Relaxed point defects in SrBiO3 (P21/c)

Each is one defect in a periodic cell, named by the atoms that it adds and removes. Nearby atoms may have rearranged, and its site needn't be the most stable one. Unless it was free, the lattice is the bulk crystal's, which may come from another functional.

One interstitial He atom (Bi12HeO36Sr12), relaxed in r2SCAN with the lattice free:
61
Lattice="-5.9368 6.1506 0.0017 -5.9497 -0.0063 -8.4887 5.9396 -12.311 16.9816" pbc="T T T"
O -5.308 0.294 -6.467
O -9.491 3.296 -6.305
O -7.769 1.336 -4.751
Bi -5.929 0.012 -4.277
Bi -8.894 3.072 -4.275
O -4.114 -1.363 -3.798
O -4.685 1.885 -3.833
O -8.294 2.844 -2.253
Sr -3.063 0.192 -2.132
Sr -5.84 3.391 -2.138
O -6.554 -0.268 -1.999
O -4.804 1.749 -0.503
O -4.262 -1.216 -0.432
Bi -2.97 -3.072 0.019
Bi -5.946 -0.001 0.007
Bi -2.955 2.997 -0.032
O -1.104 -1.708 0.522
O -7.634 1.199 0.468
O -1.709 1.196 0.479
O -7.088 -1.729 0.57
O -5.299 0.285 1.996
Sr -2.877 -0.302 2.125
Sr -5.998 2.782 2.122
Sr -2.886 -6.443 2.167
Sr -6.033 -3.395 2.155
O -3.605 -2.805 2.216
O -1.859 -4.789 3.782
O -1.266 -1.863 3.762
O -1.234 -8.096 3.922
Bi -2.968 -3.029 4.232
Bi -5.92 0.026 4.245
O -4.66 1.89 4.65
O -4.668 -4.224 4.699
O -4.068 -1.267 4.71
O -2.364 -3.22 6.262
Sr 0.095 -2.786 6.345
Sr 0.085 -8.878 6.356
O -0.472 -6.205 6.439
Sr -3.124 -5.651 6.368
Sr -3.036 0.333 6.367
He -2.209 -7.647 6.593
O -4.856 -4.379 7.988
O 1.158 -4.346 8.05
O -4.215 -7.293 8.076
O 1.761 -7.287 8.062
Bi -5.934 -6.151 8.488
Bi 0.035 -6.117 8.492
Bi -2.952 -3.01 8.528
O -1.056 -7.907 8.887
O -1.684 -4.944 8.894
Sr -2.877 -6.496 10.505
O 0.631 -5.896 10.52
Sr -0.061 -9.519 10.592
O 2.376 -8.932 10.735
O -1.838 -4.861 12.129
O -1.259 -8.02 12.256
Bi -0.021 -6.154 12.737
Bi 2.993 -9.277 12.757
O 1.888 -7.517 13.293
O 3.663 -9.784 14.714
O -0.622 -6.455 14.967

One interstitial Na atom (Bi16NaO48Sr16), relaxed in r2SCAN with the lattice free:
81
Lattice="-11.8759 0.0068 0.0132 -5.9349 -6.213 8.5564 -5.9419 6.1764 8.525" pbc="T T T"
Bi -11.844 0.014 0.035
Sr -2.915 -0.34 2.101
O -11.148 0.244 2.079
O -5.363 0.262 2.07
Sr -8.621 -0.786 2.171
O -7.936 1.381 3.553
O -13.719 1.345 3.745
O -7.151 -1.995 3.846
O -13.143 -1.862 3.82
Bi -11.844 0.041 4.227
Bi -5.945 0.019 4.257
O -4.133 -1.286 4.645
O -9.997 -1.38 4.68
O -10.643 1.931 4.706
O -4.692 1.881 4.688
O -14.183 -3.233 6.326
Sr -14.889 0.318 6.259
O -14.18 2.775 6.3
O -8.232 2.764 6.26
O -8.307 -3.361 6.375
Sr -5.883 -2.794 6.393
Sr -11.718 -2.745 6.369
Sr -9.019 0.306 6.357
Sr -11.764 3.417 6.445
Sr -5.83 3.419 6.401
O -12.452 -0.257 6.504
O -6.593 -0.282 6.498
O -16.073 -1.175 7.9
O -10.139 -1.236 8.041
O -16.641 1.725 7.953
O -10.687 1.742 8.021
O -10.815 -4.376 8.128
O -16.659 -4.393 8.167
O -16.074 4.981 8.164
O -10.141 5.054 8.169
Bi -14.792 -2.835 8.355
Bi -11.832 0.007 8.522
Bi -5.943 0.015 8.503
Bi -14.816 2.988 8.456
Bi -8.861 3.082 8.514
Bi -11.888 -6.201 8.569
Bi -8.945 -3.083 8.577
O -13.652 -5.13 8.964
O -7.625 -5.027 9.021
O -12.988 -1.732 9.03
O -7.079 -1.733 9.032
O -13.55 1.203 8.991
O -7.629 1.254 8.998
O -12.926 4.334 9.008
O -7.024 4.406 9.029
Na -15.393 -4.634 10.302
O -17.194 0.265 10.529
O -11.232 0.229 10.558
Sr -11.984 -3.432 10.669
Sr -18.034 -3.335 10.701
Sr -8.775 -0.276 10.679
Sr -14.753 -0.217 10.714
Sr -11.917 2.702 10.676
Sr -17.883 2.759 10.705
O -9.493 3.277 10.711
O -9.551 -2.781 10.801
O -15.383 3.077 10.79
O -15.6 -2.589 10.891
O -19.105 -1.876 12.389
O -13.105 -1.907 12.399
O -13.68 1.236 12.438
O -19.606 1.345 12.368
Bi -8.918 -3.1 12.82
Bi -14.863 -3.047 12.846
Bi -8.903 3.087 12.757
Bi -11.837 -0.061 12.852
Bi -17.794 -0.037 12.872
Bi -14.822 2.983 12.86
O -16.541 1.822 13.329
O -10.572 1.885 13.295
O -10.02 -1.387 13.442
O -15.972 -1.352 13.517
O -18.429 -0.286 15.031
O -12.449 -0.278 15.044
Sr -14.888 0.3 15.046
Sr -20.858 0.342 15.067

One interstitial Fe atom (Bi16FeO48Sr16, net moment 4 μB), relaxed in r2SCAN with the lattice free:
81
Lattice="-11.9272 -0.0019 0.0745 -6.0091 -6.1982 8.6422 -6.0071 6.215 8.6557" pbc="T T T"
Sr -8.849 -0.394 1.962
O -11.265 0.203 2.048
O -5.502 0.248 2.024
Sr -3.062 -0.288 2.103
O -7.338 -1.775 3.621
O -7.925 1.325 3.582
O -13.979 1.216 3.997
O -13.251 -1.927 4.079
Bi -3.101 -3.065 4.332
Bi -6.219 0.014 4.259
Bi -12.015 -0.117 4.388
O -4.853 2.144 4.489
O -10.787 1.881 4.819
O -10.253 -1.476 4.873
O -4.226 -1.381 4.876
O -8.305 -3.383 6.23
Sr -5.881 3.636 6.206
O -7.021 -0.51 6.279
Sr -9.36 0.322 6.335
O -14.339 2.865 6.435
O -14.423 -3.267 6.545
Sr -11.93 -2.897 6.487
Sr -5.897 -2.757 6.504
Sr -14.957 0.227 6.525
O -12.435 -0.33 6.573
Sr -11.917 3.472 6.571
O -7.717 2.169 6.962
O -16.689 1.878 7.627
Bi -6.479 0.708 8.024
O -16.753 -4.474 8.15
O -10.807 1.771 8.145
O -16.226 5.014 8.131
O -16.231 -1.317 8.222
O -10.825 -4.287 8.271
O -10.09 -1.07 8.343
O -10.23 5.184 8.332
Bi -15.029 3.099 8.521
Bi -11.957 -6.15 8.618
Bi -14.962 -3.158 8.626
Bi -6.009 6.19 8.637
Bi -8.952 -3.009 8.703
Bi -11.888 0.021 8.654
Bi -8.875 3.101 8.757
O -13.722 -5.077 8.911
O -13.637 1.211 8.919
O -13.09 4.443 8.917
O -7.719 -5.018 9.127
O -13.022 -1.704 9.139
O -7.099 4.461 9.291
O -7.019 -1.842 9.516
O -7.806 1.529 9.692
Fe -17.24 -1.198 9.827
Sr -14.572 -0.147 10.747
Sr -12.091 2.918 10.658
Sr -11.995 -3.4 10.817
O -9.511 -2.865 10.82
O -17.011 0.369 10.776
O -11.387 0.367 10.754
O -16.151 -2.409 10.912
Sr -8.884 -0.278 10.971
O -15.613 3.355 10.974
O -9.676 3.467 10.964
Sr -18.323 -3.736 11.083
Sr -18.038 2.801 11.108
O -13.697 1.513 12.298
O -13.338 -1.777 12.42
O -19.213 -2.021 12.721
Bi -15.147 -3.01 12.771
O -19.87 1.424 12.787
Bi -11.982 0.158 12.912
Bi -14.952 3.133 12.939
Bi -9.047 -3.089 12.963
Bi -17.798 -0.014 13.061
O -10.058 -1.215 13.317
O -16.644 1.839 13.481
O -10.78 1.923 13.478
O -16.157 -1.285 13.777
Sr -20.96 0.359 15.135
O -18.464 -0.076 15.193
O -12.699 -0.216 15.292
Sr -15.095 0.439 15.294

One interstitial Cu atom (Bi16CuO48Sr16), relaxed in r2SCAN with the lattice free:
81
Lattice="-11.9299 0.0363 0.0093 -5.9439 -6.1449 8.5624 -5.9814 6.1821 8.5631" pbc="T T T"
Bi -11.872 0.034 0.036
Bi -6.007 0.007 0.032
O -11.238 0.36 2.033
Sr -8.847 -0.294 2.15
O -5.39 0.251 2.087
Sr -2.91 -0.351 2.192
O -7.189 -1.94 3.844
O -7.831 1.272 3.803
O -13.771 1.368 3.804
O -13.202 -1.833 3.851
Bi -8.996 -3.024 4.249
Bi -14.892 -3.051 4.313
Bi -11.901 0.046 4.284
Bi -5.971 -0.007 4.276
Bi -8.876 3.063 4.311
O -4.67 1.871 4.709
O -10.683 1.979 4.716
O -4.101 -1.329 4.756
O -10.041 -1.234 4.757
O -8.371 -3.425 6.247
O -14.337 2.958 6.308
O -14.258 -3.33 6.366
Sr -5.911 -2.8 6.358
Sr -9.025 0.333 6.41
Sr -14.962 0.39 6.368
O -8.268 2.753 6.352
Sr -5.859 3.398 6.381
Sr -11.815 -2.732 6.457
O -6.634 -0.321 6.527
O -12.483 -0.212 6.473
Sr -11.855 3.424 6.455
O -16.733 -4.342 8.028
O -16.758 1.763 8.047
O -10.721 1.773 8.033
O -10.792 -4.39 8.147
O -10.158 -1.183 8.096
O -16.167 -1.132 8.089
O -16.145 5.024 8.103
O -10.307 4.916 8.295
Bi -14.905 -3.11 8.512
Bi -11.865 0.031 8.528
Bi -6 0.005 8.524
Bi -8.911 -2.996 8.61
Bi -8.916 3.044 8.571
Bi -14.938 3.177 8.552
O -13.547 1.305 8.828
O -7.649 -4.974 9.034
O -13.658 -4.923 9.026
O -13.024 -1.716 8.975
O -7.708 1.197 9.02
O -7.083 -1.764 9.095
O -13.133 4.448 9.09
O -7.096 4.458 9.076
Sr -14.917 -0.24 10.129
O -17.325 0.296 10.583
O -11.297 0.277 10.588
Sr -12.001 -3.375 10.665
Sr -8.847 -0.263 10.738
Sr -17.995 2.823 10.742
Sr -11.999 2.797 10.668
Sr -17.905 -3.306 10.764
O -9.559 -2.776 10.756
O -9.517 3.263 10.815
O -15.586 3.468 10.771
O -15.445 -2.682 10.876
O -13.96 1.368 12.056
O -19.163 -1.8 12.392
O -19.71 1.32 12.428
O -12.987 -2.031 12.536
Bi -8.924 -3.055 12.81
Cu -14.899 0.038 12.843
Bi -11.888 -0.037 12.819
Bi -17.909 0.113 12.867
O -16.811 2.107 13.15
O -10.087 -1.244 13.258
O -10.635 1.876 13.293
O -15.838 -1.292 13.63
Sr -20.95 0.339 14.947
O -18.501 -0.201 15.098
O -12.473 -0.22 15.103
Sr -14.881 0.316 15.556

One interstitial B atom (BBi16O48Sr16, net moment 0.9 μB), relaxed in r2SCAN with the lattice free:
81
Lattice="-11.9154 0.0089 0.0939 -6.0114 -6.1882 8.7226 -6.0207 6.1368 8.6787" pbc="T T T"
Sr -8.785 -0.396 2.024
O -11.091 0.413 1.955
O -5.364 0.264 2.101
Sr -2.948 -0.359 2.215
O -7.745 1.24 3.618
O -7.271 -1.895 3.783
O -13.935 1.212 4.114
O -13.185 -2.044 4.172
Bi -6.111 0.013 4.219
Bi -3.063 3.026 4.381
Bi -11.832 -0.161 4.514
Bi -9.037 3.073 4.475
O -4.169 -1.327 4.65
O -4.865 1.931 4.621
O -10.141 -1.443 5.142
O -10.789 1.675 5.068
Sr -5.885 -2.775 6.236
O -6.786 -0.318 6.254
O -8.287 -3.388 6.378
O -8.224 2.672 6.412
Sr -5.895 3.444 6.355
Sr -14.929 0.199 6.455
O -14.469 -3.338 6.596
Sr -11.982 -2.94 6.632
O -12.452 -0.366 6.617
Sr -9.184 0.315 6.61
O -14.463 2.79 6.575
Sr -11.967 3.271 6.684
O -16.263 -1.357 7.932
O -16.754 1.778 7.924
O -16.812 -4.476 7.972
O -16.19 4.946 8.204
Bi -6.085 0.139 8.307
O -10.802 1.705 8.329
O -10.67 -4.254 8.372
O -10.228 5.104 8.441
O -10.126 -1.153 8.483
Bi -15.184 -3.083 8.618
Bi -11.924 -0.055 8.72
Bi -15.05 3.011 8.659
Bi -8.864 3.091 8.718
Bi -11.946 -6.168 8.79
Bi -8.941 -3.103 8.789
O -13.637 1.162 8.993
O -13.581 -4.957 9.106
O -13.083 -1.771 9.126
O -13.065 4.376 9.078
O -7.706 -5.014 9.264
O -7.764 1.349 9.307
O -7.061 4.402 9.381
O -18.651 -1.498 10.268
O -17.031 0.22 10.62
B -17.379 -1.139 10.651
Sr -14.603 -0.299 10.778
O -11.498 0.195 10.842
Sr -12.018 2.754 10.805
Sr -12.049 -3.376 10.879
Sr -8.958 -0.266 10.936
O -9.531 3.263 10.908
O -9.458 -2.894 10.973
O -16.437 -2.062 11.008
Sr -18.099 2.603 11.108
O -15.746 3.367 11.174
Sr -18.293 -3.694 11.306
O -13.817 1.362 12.426
O -13.269 -1.785 12.463
O -19.854 1.243 12.775
Bi -12.084 -0.03 13.006
Bi -9.049 3.009 12.989
O -19.179 -2.113 13.121
Bi -15.003 3.027 13.085
Bi -17.848 -0.169 13.347
O -10.76 1.884 13.305
O -10.17 -1.38 13.451
O -16.658 1.758 13.643
O -16.247 -1.417 14.114
Sr -21.031 0.258 15.208
O -12.726 -0.388 15.443
O -18.53 -0.069 15.369
Sr -15.078 0.316 15.422
Bi -23.913 -0.048 17.476
